Relaxed structures: P4/mmm FePt(001) on Pm-3m TiRe(100)

5 cells of FePt(001) on 4 of TiRe(100), with [2-10] along [010]; the film is strained by +1.6% and +1.6% in the plane and −1.7% along its normal. The learned potential PET-MAD placed the film on the substrate, for up to three pairs of terminations. DFT then relaxed up to 6 Å on each side of the interface, with the rest of the substrate held and the rest of the film rigid, and the same atoms of each slab alone.

The interface (20 Fe, 20 Pt, 16 Re and 16 Ti atoms), relaxed in r2SCAN+rVV10:
72
Lattice="6.1938 0 0 0 6.1938 0 0 0 38.4" pbc="T T F"
Ti 0.002 0.001 6.552
Ti 3.099 0.001 6.552
Ti 0.002 3.098 6.552
Ti 3.099 3.098 6.552
Re 1.549 1.548 7.915
Re 4.646 1.548 7.915
Re 1.549 4.645 7.915
Re 4.646 4.645 7.915
Ti 0.002 0.004 9.556
Ti 3.099 0.004 9.556
Ti 0.002 3.101 9.556
Ti 3.099 3.101 9.556
Re 1.549 1.549 11.083
Re 4.646 1.549 11.083
Re 1.549 4.646 11.083
Re 4.646 4.646 11.083
Ti 0 3.096 12.642
Ti 3.097 3.096 12.614
Ti 0 6.193 12.642
Ti 3.097 6.193 12.601
Re 1.535 1.529 14.193
Re 4.693 1.578 14.195
Re 1.501 4.613 14.195
Re 4.659 4.662 14.193
Ti 3.097 6.192 15.513
Ti 3.097 3.095 15.63
Ti 0 3.095 15.802
Ti 0 6.192 15.848
Re 2.004 1.25 17.345
Re 4.583 1.739 17.289
Re 1.609 4.451 17.289
Re 4.19 4.941 17.345
Fe 3.096 3.095 19.013
Fe 0.43 1.96 19.055
Fe 5.765 4.229 19.055
Fe 4.299 0.467 19.271
Fe 1.895 5.725 19.271
Pt 4.94 2.478 20.949
Pt 1.255 3.712 20.948
Pt 0 6.192 20.912
Pt 2.47 1.292 20.976
Pt 3.724 4.898 20.975
Fe 4.337 0.61 22.773
Fe 0.592 1.848 22.775
Fe 3.097 3.095 22.812
Fe 5.602 4.342 22.775
Fe 1.856 5.581 22.773
Pt 2.478 1.237 24.601
Pt 4.955 2.476 24.601
Pt 1.239 3.714 24.601
Pt 3.716 4.953 24.601
Pt 0 6.192 24.601
Fe 4.336 0.617 26.424
Fe 0.619 1.856 26.424
Fe 3.097 3.095 26.424
Fe 5.574 4.334 26.424
Fe 1.858 5.572 26.424
Pt 2.478 1.237 28.246
Pt 4.955 2.476 28.246
Pt 1.239 3.714 28.246
Pt 3.716 4.953 28.246
Pt 0 6.192 28.246
Fe 4.336 0.617 30.069
Fe 0.619 1.856 30.069
Fe 3.097 3.095 30.069
Fe 5.574 4.334 30.069
Fe 1.858 5.572 30.069
Pt 2.478 1.237 31.891
Pt 4.955 2.476 31.891
Pt 1.239 3.714 31.891
Pt 3.716 4.953 31.891
Pt 0 6.192 31.891

The strained slab of P4/mmm FePt(001) alone (20 Fe and 20 Pt atoms), relaxed in r2SCAN+rVV10:
40
Lattice="6.1938 0 0 0 6.1938 0 0 0 25.92" pbc="T T F"
Fe 4.34 0.614 6.617
Fe 0.623 1.853 6.617
Fe 3.101 3.092 6.617
Fe 5.578 4.33 6.617
Fe 1.862 5.569 6.617
Pt 2.481 1.234 8.396
Pt 4.959 2.472 8.396
Pt 1.243 3.711 8.396
Pt 3.72 4.95 8.396
Pt 0.004 6.189 8.396
Fe 4.34 0.614 10.231
Fe 0.623 1.853 10.231
Fe 3.101 3.092 10.231
Fe 5.578 4.33 10.231
Fe 1.862 5.569 10.231
Pt 2.481 1.234 12.049
Pt 4.959 2.473 12.049
Pt 1.242 3.711 12.049
Pt 3.72 4.95 12.049
Pt 0.004 6.189 12.049
Fe 4.339 0.614 13.871
Fe 0.623 1.853 13.871
Fe 3.101 3.092 13.871
Fe 5.578 4.331 13.871
Fe 1.862 5.569 13.871
Pt 2.481 1.234 15.694
Pt 4.959 2.473 15.694
Pt 1.242 3.711 15.694
Pt 3.72 4.95 15.694
Pt 0.004 6.189 15.694
Fe 4.339 0.614 17.517
Fe 0.623 1.853 17.517
Fe 3.101 3.092 17.517
Fe 5.578 4.331 17.517
Fe 1.862 5.569 17.517
Pt 2.481 1.234 19.339
Pt 4.959 2.473 19.339
Pt 1.242 3.711 19.339
Pt 3.72 4.95 19.339
Pt 0.004 6.189 19.339
